Relaxed structures from a DFT study of randomly placed H atoms on C sites in TaC (Fm-3m); 2.9 per 100 lattice sites, or 6% of the C sites

They can include metastable forms, forms that only their symmetry keeps from distorting, and reference structures, such as a clean host or a free molecule. Many lattices were held, and may come from another functional. Learned potentials proposed many of the starting structures, and made any amorphous part.

A periodic cell (98 C, 6 H and 104 Ta atoms), relaxed in PBEsol with the lattice free:
208
Lattice="6.6596 -8.8776 6.6559 -11.089 -6.6511 -0.0012 4.4382 -6.6576 -11.0908" pbc="T T T"
C -4.43 -15.523 -8.883
Ta -4.435 -13.281 -8.86
C -2.221 -13.305 -8.861
Ta -0.005 -13.29 -8.853
C -4.425 -11.079 -8.875
Ta -2.22 -11.086 -8.941
C -0.009 -11.09 -8.873
Ta 2.21 -11.091 -8.887
C -2.22 -8.871 -8.872
Ta -0.014 -8.887 -8.857
C 2.215 -8.876 -8.874
Ta 4.438 -8.883 -8.877
Ta 2.232 -6.663 -8.867
C 4.446 -6.653 -8.861
Ta -2.195 -17.727 -6.658
C 0.011 -17.739 -6.656
Ta -4.426 -15.518 -6.667
Ta 0.017 -15.52 -6.681
Ta -2.201 -13.366 -6.654
C -4.427 -13.298 -6.651
Ta 6.66 -13.309 -6.665
C -6.658 -11.087 -6.652
Ta -4.5 -11.093 -6.681
Ta 0.066 -11.105 -6.669
C 2.218 -11.094 -6.653
Ta 4.429 -11.098 -6.657
C 6.656 -11.087 -6.671
C -4.428 -8.863 -6.679
C 0.005 -8.876 -6.651
Ta 2.212 -8.854 -6.675
C 4.437 -8.872 -6.651
Ta -2.201 -8.813 -6.666
Ta 2.223 -4.437 -6.691
C -2.205 -15.517 -6.648
C 2.223 -15.536 -6.648
C 0.004 -13.311 -6.649
Ta 2.199 -13.336 -6.644
C 4.431 -13.318 -6.649
H -2.249 -11.05 -6.614
Ta 0.014 -6.651 -6.649
Ta 4.435 -6.657 -6.642
C 2.22 -6.649 -6.648
H 2.208 -17.72 -4.464
H 0.031 -15.564 -4.451
Ta 6.687 -11.11 -4.451
C -6.652 -8.871 -4.451
H 2.2 -4.429 -4.457
C 0.009 -19.953 -4.441
Ta 2.227 -20.01 -4.425
Ta -0.04 -17.788 -4.438
Ta 4.493 -17.758 -4.427
C -2.197 -17.739 -4.434
C 6.657 -17.748 -4.438
C -4.419 -15.53 -4.435
Ta -2.261 -15.509 -4.435
Ta 2.269 -15.498 -4.437
C 4.434 -15.538 -4.436
Ta 6.651 -15.523 -4.433
C 8.865 -15.532 -4.437
Ta 11.081 -15.516 -4.429
Ta -4.426 -13.297 -4.427
C -2.22 -13.303 -4.446
C 2.217 -13.326 -4.429
Ta 4.44 -13.315 -4.431
C 6.663 -13.315 -4.438
Ta 8.885 -13.314 -4.442
Ta -0.011 -13.246 -4.436
Ta -6.596 -11.083 -4.414
C -4.438 -11.08 -4.442
Ta -2.226 -11.102 -4.384
C -0.009 -11.093 -4.438
Ta 2.218 -11.095 -4.418
C 4.453 -11.095 -4.436
Ta -4.439 -8.86 -4.43
C -2.22 -8.878 -4.445
Ta -0.01 -8.879 -4.437
C 2.228 -8.876 -4.436
Ta 4.457 -8.868 -4.424
C -4.423 -6.655 -4.448
Ta -2.216 -6.66 -4.435
C -0.001 -6.667 -4.439
Ta 2.216 -6.708 -4.426
C 4.441 -6.654 -4.431
Ta -0.05 -4.442 -4.426
Ta -2.204 -13.328 -2.254
Ta 2.216 -13.323 -2.278
Ta 4.43 -6.651 -2.279
Ta 0.027 -19.95 -2.234
Ta 2.226 -17.752 -2.194
Ta -2.194 -17.735 -2.215
C 0.014 -17.736 -2.225
Ta -4.433 -15.528 -2.196
C -2.208 -15.532 -2.224
Ta 0.024 -15.521 -2.175
C 2.222 -15.537 -2.225
Ta 4.414 -15.545 -2.224
C 6.654 -15.538 -2.213
C -4.432 -13.315 -2.219
C 0.006 -13.321 -2.222
C 4.428 -13.318 -2.212
Ta 6.645 -13.308 -2.222
C 8.878 -13.313 -2.211
C -6.659 -11.098 -2.22
Ta -4.458 -11.102 -2.195
C -2.216 -11.096 -2.219
Ta 0.026 -11.123 -2.209
C 2.228 -11.096 -2.211
Ta 4.435 -11.092 -2.217
C 6.663 -11.092 -2.215
C -8.866 -8.875 -2.222
Ta -6.659 -8.9 -2.236
C -4.438 -8.877 -2.222
Ta -2.215 -8.865 -2.226
C 0.01 -8.879 -2.223
Ta 2.231 -8.868 -2.201
C 4.443 -8.868 -2.216
C -6.658 -6.66 -2.224
Ta -4.436 -6.661 -2.231
C -2.207 -6.655 -2.22
C 2.223 -6.662 -2.216
Ta 0.021 -6.641 -2.238
Ta -2.202 -4.44 -2.215
C 0.013 -4.437 -2.22
Ta 2.227 -4.447 -2.157
Ta 0.014 -2.233 -2.23
C -2.214 -17.757 0.002
Ta 0 -17.748 -0.018
Ta -2.214 -15.554 -0.012
Ta 2.223 -15.575 -0.011
C -4.43 -15.529 0.001
C 0.009 -15.527 -0.015
C 4.446 -15.527 -0.005
Ta -4.38 -13.304 -0.004
C -2.214 -13.315 0.001
Ta -0.051 -13.305 -0.004
H 2.213 -13.313 0.022
Ta 4.503 -13.313 -0.011
C 6.66 -13.313 0.002
Ta -6.647 -11.056 -0.013
C -4.433 -11.097 0.012
Ta -2.218 -11.08 -0.007
C 0.001 -11.098 0.004
C 4.443 -11.099 -0.003
Ta 6.662 -11.095 0.021
Ta 2.221 -11.048 0.009
Ta -8.879 -8.876 -0.017
C -6.649 -8.881 0.002
Ta -4.426 -8.891 -0.005
C -2.209 -8.872 0.008
Ta 0.006 -8.896 -0.003
C 2.224 -8.883 0.004
Ta 4.445 -8.936 -0.002
Ta -6.636 -6.651 0.014
C -4.422 -6.667 0.002
C 0.006 -6.666 -0.002
Ta 2.169 -6.666 -0.006
C -8.871 -6.646 0.002
Ta -2.213 -6.65 0.003
H 4.444 -6.64 0.038
C -6.656 -4.44 -0.001
Ta -4.44 -4.445 0.012
C -2.215 -4.439 -0.006
Ta 0.013 -4.432 -0.008
C 2.227 -4.444 -0.003
Ta -2.224 -2.225 0.009
C -0.008 -2.204 -0.005
Ta -2.21 -17.707 2.228
Ta -4.451 -15.529 2.206
C -2.212 -15.539 2.216
Ta 0.028 -15.532 2.207
C -4.433 -13.318 2.22
Ta -2.208 -13.321 2.246
C 0.01 -13.322 2.226
C 4.443 -13.316 2.215
C -6.653 -11.085 2.217
Ta -4.444 -11.113 2.23
C -2.215 -11.1 2.23
Ta 0.017 -11.108 2.225
C 2.232 -11.098 2.214
Ta 4.448 -11.093 2.214
C 6.659 -11.094 2.225
Ta -6.652 -8.868 2.232
C -4.431 -8.872 2.232
Ta -2.209 -8.873 2.239
C 0.011 -8.878 2.225
Ta 2.231 -8.875 2.217
C 4.436 -8.876 2.22
C -2.213 -6.656 2.231
C 2.226 -6.666 2.21
Ta 0.018 -6.647 2.232
Ta 2.228 -4.452 2.211
C 0.005 -4.437 2.214
Ta 2.228 -13.32 2.258
Ta 4.432 -6.653 2.262
C -4.425 -15.53 4.43
Ta -2.215 -15.531 4.436
Ta -4.421 -13.293 4.434
C -2.211 -13.313 4.449
Ta -0.003 -13.301 4.442
C 2.225 -13.315 4.435
Ta -2.21 -11.092 4.416
C 0.001 -11.091 4.44
Ta 2.21 -11.094 4.413
C 4.443 -11.099 4.437
Ta -0.01 -8.886 4.439
C 2.218 -8.876 4.431
Ta 4.45 -8.88 4.429
C 4.445 -6.646 4.433

A periodic cell (98 C, 6 H and 104 Ta atoms), relaxed in PBEsol with the lattice free:
208
Lattice="-11.0814 0.0006 -6.6487 -4.4415 8.8711 8.879 4.4402 8.8698 -8.8783" pbc="T T T"
C -6.636 8.88 -13.302
Ta -4.475 8.871 -13.314
C -6.636 6.649 -11.086
Ta -4.402 6.638 -11.112
C -8.852 8.87 -11.083
Ta -6.646 8.857 -11.088
C -4.428 8.865 -11.092
Ta -2.206 8.867 -11.06
C 0.01 8.866 -11.096
Ta -8.876 11.091 -11.05
C -6.641 11.086 -11.08
Ta -4.42 11.096 -11.083
Ta -8.903 4.434 -8.868
H -6.63 4.456 -8.885
C -8.857 6.654 -8.865
Ta -6.649 6.688 -8.874
C -4.432 6.653 -8.889
Ta -2.219 6.657 -8.882
Ta -8.863 8.864 -8.868
C -6.647 8.861 -8.873
Ta -4.436 8.864 -8.876
C -2.21 8.872 -8.885
Ta 0.025 8.876 -8.878
C 2.234 8.876 -8.869
C -8.862 11.096 -8.874
Ta -6.638 11.094 -8.911
C -4.424 11.079 -8.869
Ta -2.205 11.092 -8.895
Ta -8.863 13.253 -8.852
C -6.656 13.316 -8.864
Ta -11.074 0.007 -6.653
C -8.868 4.436 -6.657
C -4.426 4.44 -6.663
Ta -2.214 4.426 -6.653
C -2.216 6.649 -6.662
Ta -8.853 6.655 -6.651
C -6.642 6.66 -6.654
Ta -4.439 6.654 -6.657
Ta 0.006 6.665 -6.653
C 2.228 6.661 -6.655
Ta -6.649 8.838 -6.655
Ta 2.219 8.843 -6.65
C -8.867 8.878 -6.655
C -4.424 8.871 -6.662
Ta -2.203 8.859 -6.659
C 0.007 8.874 -6.661
H -6.648 11.068 -6.667
C -2.224 11.087 -6.655
Ta -0.031 11.087 -6.656
Ta -11.053 13.318 -6.662
C -4.444 13.305 -6.651
Ta -2.232 13.32 -6.669
Ta -6.655 13.36 -6.709
C -6.66 15.517 -6.661
C -11.074 2.216 -6.641
Ta -8.85 2.214 -6.641
C -6.654 2.21 -6.649
Ta -11.086 4.429 -6.634
Ta -6.644 4.433 -6.614
C -11.079 6.651 -6.646
Ta -11.074 8.865 -6.646
C -11.064 11.091 -6.644
Ta -8.886 11.105 -6.634
Ta -4.417 11.097 -6.644
H 2.186 11.1 -6.644
C -8.859 13.311 -6.649
C -11.068 15.528 -6.649
Ta -8.851 15.514 -6.564
Ta -4.426 4.417 -4.458
Ta 0.027 4.434 -4.451
Ta -4.441 8.894 -4.451
Ta -11.041 2.229 -4.428
C -8.87 2.214 -4.427
C -4.442 2.21 -4.431
Ta -6.643 2.263 -4.44
C -11.091 4.43 -4.411
Ta -8.878 4.432 -4.444
C -6.654 4.433 -4.443
C -2.206 4.436 -4.434
Ta -11.085 6.637 -4.418
C -8.864 6.657 -4.437
Ta -6.638 6.677 -4.435
C -4.425 6.654 -4.437
Ta -2.202 6.655 -4.441
C 0.003 6.655 -4.435
Ta 2.21 6.655 -4.425
C -11.079 8.861 -4.417
Ta -8.848 8.89 -4.44
C -6.647 8.877 -4.43
C -2.215 8.868 -4.442
Ta 0.02 8.876 -4.446
Ta -6.646 11.035 -4.392
Ta -11.07 11.077 -4.41
C -8.864 11.09 -4.43
C -4.435 11.092 -4.438
Ta -2.229 11.081 -4.423
C -0.013 11.09 -4.439
C -11.052 13.309 -4.416
Ta -8.866 13.292 -4.441
Ta -4.434 13.297 -4.443
C -2.239 13.303 -4.438
Ta 0.03 13.306 -4.438
C 2.211 13.307 -4.43
H -6.65 13.432 -4.414
Ta -11.069 15.536 -4.429
C -8.86 15.521 -4.429
Ta -6.637 15.52 -4.431
C -4.426 15.521 -4.433
C -6.655 2.214 -2.224
Ta -4.446 2.21 -2.212
C -2.217 2.222 -2.208
Ta 0.008 2.203 -2.205
Ta -11.12 4.444 -2.196
C -8.875 4.432 -2.209
Ta -6.631 4.427 -2.206
C -4.421 4.432 -2.221
Ta -2.225 4.45 -2.2
C 0.01 4.431 -2.218
Ta -8.873 6.642 -2.225
C -6.657 6.648 -2.218
C -11.083 6.658 -2.204
Ta -4.435 6.654 -2.212
C -2.211 6.655 -2.215
Ta 0.017 6.655 -2.223
Ta -11.102 8.873 -2.206
C -8.87 8.875 -2.213
Ta -6.639 8.867 -2.213
C -4.429 8.873 -2.22
Ta -2.225 8.865 -2.216
C 0.001 8.875 -2.219
C -11.077 11.085 -2.199
Ta -8.862 11.105 -2.228
C -6.654 11.086 -2.225
Ta -4.445 11.095 -2.239
C -2.217 11.084 -2.21
Ta 0.004 11.104 -2.229
C -13.291 13.305 -2.202
Ta -11.085 13.307 -2.236
C -8.868 13.307 -2.214
Ta -6.648 13.317 -2.199
C -4.431 13.308 -2.222
Ta -2.218 13.301 -2.211
C 0.003 13.313 -2.219
C -6.646 15.527 -2.216
Ta -4.455 15.524 -2.238
C -2.207 15.52 -2.218
Ta -0.024 15.521 -2.215
H -13.343 6.706 -0.06
C -4.443 2.218 0.004
Ta -2.227 2.219 -0.028
Ta -8.895 4.419 0.026
C -6.657 4.437 -0.002
Ta -4.417 4.428 0.021
C -2.209 4.433 0.005
C -4.447 6.649 0.007
Ta -2.229 6.644 0.002
Ta -11.028 6.652 0.001
C -8.873 6.655 0.008
Ta -6.65 6.652 -0.002
Ta -13.315 8.921 0.02
C -11.089 8.875 0.02
Ta -8.87 8.89 0.023
C -6.652 8.866 0
Ta -4.422 8.87 0.009
C -2.208 8.865 0.005
Ta -11.081 11.042 0.013
C -13.301 11.089 0.013
C -8.87 11.094 -0.001
Ta -6.649 11.077 -0.001
C -4.435 11.087 -0.005
Ta -2.228 11.085 0.01
Ta -8.841 13.306 0.007
C -6.667 13.305 -0.019
Ta -4.425 13.305 -0.011
C -2.205 13.311 0.012
C -4.429 15.525 -0.006
Ta -2.206 15.536 0.004
C -4.452 4.43 2.234
Ta -2.23 4.457 2.216
Ta -4.43 6.639 2.227
C -2.217 6.636 2.232
C -6.664 6.657 2.221
C -13.306 8.869 2.233
Ta -11.094 8.861 2.174
C -8.88 8.868 2.231
Ta -6.663 8.876 2.218
C -4.449 8.864 2.229
Ta -2.235 8.884 2.226
Ta -8.898 11.098 2.228
C -6.662 11.09 2.219
Ta -4.426 11.087 2.228
C -2.205 11.091 2.222
C -4.44 13.313 2.211
Ta -2.234 13.297 2.24
Ta -8.907 6.636 2.256
Ta -6.662 6.65 4.442
C -4.447 6.649 4.444
Ta -2.225 6.647 4.412
Ta -8.84 8.871 4.437
C -6.668 8.872 4.447
Ta -4.425 8.863 4.441
C -2.228 8.87 4.443
Ta -6.671 11.095 4.435
C -4.445 11.083 4.45
Ta -2.219 11.088 4.436
H -11.099 8.74 4.467
Ta -6.661 8.867 6.679
C -4.444 8.866 6.662

A periodic cell (98 C, 6 H and 104 Ta atoms), relaxed in PBEsol with the lattice free:
208
Lattice="-0.0011 -8.8756 8.8741 -4.4363 8.8771 8.8762 -13.3006 -2.2181 -2.2161" pbc="T T T"
C -13.305 -2.221 -0.006
Ta -11.079 -2.224 0.001
C -8.867 -2.214 0.001
Ta -6.662 -2.214 0.02
C -11.09 -0.005 0.001
C -6.657 0.01 0.012
Ta -4.433 0.002 0.009
C -2.213 -0.005 -0.005
C -13.312 -4.448 2.223
Ta -11.093 -4.444 2.221
C -8.876 -4.442 2.225
Ta -6.648 -4.421 2.228
Ta -13.316 -2.234 2.22
C -11.086 -2.224 2.221
Ta -8.854 -2.218 2.21
C -6.647 -2.201 2.235
Ta -4.436 -2.213 2.187
C -2.225 -2.226 2.218
Ta -0.016 -2.213 2.228
C -13.312 -0.007 2.215
Ta -11.099 0 2.223
C -8.873 0.01 2.222
C -4.435 0.009 2.222
Ta -2.235 -0.009 2.239
C -11.081 2.22 2.221
C -6.646 2.229 2.23
C -2.228 2.211 2.216
Ta -6.639 0.017 2.251
Ta -11.051 -6.662 4.437
C -8.874 -6.656 4.445
Ta -6.653 -6.646 4.45
Ta -4.431 -4.512 4.43
Ta -13.31 -4.402 4.441
C -11.088 -4.439 4.434
C -6.649 -4.429 4.445
C -2.214 -4.447 4.442
C -13.296 -2.224 4.444
Ta -11.074 -2.228 4.438
C -8.858 -2.213 4.444
Ta -2.161 -2.23 4.444
H -4.469 -2.066 4.39
Ta -13.31 0.005 4.449
C -11.081 -0.002 4.44
Ta -8.858 0.002 4.438
Ta -4.436 0.005 4.435
C -2.225 -0.013 4.431
Ta -15.513 2.207 4.429
C -13.298 2.216 4.434
Ta -11.091 2.221 4.445
C -8.859 2.226 4.441
Ta -6.696 2.228 4.438
Ta -2.162 2.214 4.434
C -15.522 4.439 4.442
Ta -13.3 4.43 4.446
C -11.073 4.439 4.446
C -2.229 4.429 4.43
H -13.254 -6.606 4.458
Ta -8.87 -4.429 4.456
Ta -6.696 -2.208 4.455
C -6.647 0.01 4.452
H -4.447 2.065 4.475
C -13.306 -8.873 6.64
Ta -11.087 -8.868 6.649
Ta -11.085 -4.447 6.645
Ta -6.633 -4.434 6.603
Ta -2.299 -4.442 6.641
C -2.23 -2.223 6.647
Ta -15.498 0.001 6.639
Ta -6.632 0.002 6.646
Ta -2.239 -0.012 6.627
Ta -13.3 2.22 6.648
C -2.227 2.208 6.645
Ta -6.643 4.435 6.631
C -4.428 4.445 6.65
C -8.863 -8.871 6.659
Ta -6.636 -8.861 6.651
Ta -13.303 -6.661 6.697
C -11.093 -6.657 6.652
Ta -8.886 -6.654 6.674
Ta -4.425 -6.653 6.674
C -6.657 -6.647 6.665
C -2.212 -6.649 6.66
C -13.306 -4.443 6.654
C -8.86 -4.437 6.666
C -4.435 -4.437 6.661
Ta -13.292 -2.227 6.662
C -11.077 -2.22 6.656
Ta -8.861 -2.217 6.687
C -6.647 -2.212 6.668
Ta -4.431 -2.215 6.73
C -13.301 -0.006 6.661
Ta -11.096 0.007 6.66
C -8.866 0.003 6.669
C -4.432 -0.002 6.661
C -15.523 2.218 6.654
C -11.077 2.223 6.662
Ta -8.855 2.226 6.672
C -6.646 2.22 6.655
Ta -4.438 2.223 6.694
Ta -15.507 4.433 6.659
C -13.302 4.44 6.657
Ta -11.094 4.438 6.67
C -8.868 4.445 6.66
C -15.519 6.656 6.658
Ta -13.306 6.666 6.666
C -11.083 6.664 6.669
C -6.649 6.659 6.657
Ta -6.664 -2.177 8.834
Ta -2.21 -2.219 8.85
Ta -13.31 -8.884 8.852
Ta -8.881 -8.862 8.882
C -13.312 -6.657 8.869
Ta -11.078 -6.667 8.867
Ta -6.658 -6.699 8.883
C -4.437 -6.655 8.883
Ta -2.217 -6.654 8.867
C -8.868 -6.647 8.878
Ta -13.289 -4.436 8.868
C -11.073 -4.438 8.876
Ta -8.91 -4.426 8.88
H -6.671 -4.403 8.881
Ta -4.393 -4.427 8.889
C -2.23 -4.439 8.872
Ta -15.535 -2.21 8.873
C -13.302 -2.217 8.877
Ta -11.072 -2.208 8.874
C -8.863 -2.222 8.885
C -4.436 -2.217 8.869
C -15.527 0 8.872
Ta -13.306 0.004 8.88
C -11.08 0.007 8.879
Ta -8.864 -0.024 8.902
C -6.655 -0.008 8.887
Ta -4.44 -0.015 8.883
C -2.217 -0.004 8.865
Ta -15.501 2.218 8.883
C -13.3 2.219 8.875
Ta -11.095 2.228 8.879
C -8.877 2.213 8.882
Ta -6.662 2.208 8.877
C -4.431 2.212 8.868
C -15.526 4.437 8.879
Ta -13.301 4.434 8.872
C -11.084 4.448 8.891
Ta -8.87 4.45 8.895
C -6.652 4.428 8.872
Ta -4.437 4.438 8.864
Ta -6.646 6.649 8.869
C -8.873 6.664 8.885
C -4.429 6.662 8.872
Ta -4.442 -6.647 11.032
Ta -13.314 -6.65 11.097
Ta -8.849 -6.633 11.081
Ta -15.522 -4.457 11.1
Ta -6.645 -4.488 11.146
Ta -2.254 -4.455 11.103
C -13.298 -4.435 11.09
Ta -11.065 -4.442 11.104
C -8.856 -4.431 11.091
C -4.443 -4.435 11.095
C -15.529 -2.222 11.093
Ta -13.307 -2.21 11.096
C -11.067 -2.218 11.097
Ta -8.88 -2.216 11.103
H -6.663 -2.182 11.087
Ta -4.434 -2.225 11.079
C -2.238 -2.222 11.084
Ta -15.531 0.016 11.103
C -13.298 0.002 11.097
Ta -11.064 0.004 11.093
C -8.861 0.003 11.102
Ta -6.655 0.034 11.075
C -4.442 -0.01 11.091
C -15.528 2.222 11.097
Ta -13.319 2.216 11.092
C -11.092 2.228 11.102
Ta -8.866 2.212 11.096
C -6.65 2.212 11.095
Ta -4.443 2.191 11.112
C -8.876 4.435 11.102
Ta -6.676 4.439 11.115
C -4.436 4.429 11.086
Ta -4.433 4.425 13.246
Ta -8.857 -4.41 13.299
C -6.65 -4.421 13.3
Ta -4.437 -4.356 13.302
Ta -15.513 -2.204 13.319
C -13.292 -2.221 13.318
Ta -11.07 -2.227 13.322
C -8.867 -2.208 13.318
C -4.438 -2.216 13.297
C -15.529 0.007 13.316
Ta -13.329 -0.008 13.315
C -11.071 0.002 13.314
Ta -8.884 0.003 13.305
H -6.675 -0.042 13.292
Ta -4.393 -0.003 13.302
C -8.868 2.218 13.325
C -4.437 2.21 13.307
Ta -6.639 2.275 13.326
Ta -6.66 -2.242 13.363
Ta -17.728 -2.209 15.515
Ta -8.864 -2.216 15.518
Ta -4.439 -2.223 15.509
C -8.869 0.007 15.534
C -4.441 0 15.521
Ta -4.434 2.156 15.512
Ta -6.667 0.02 15.567
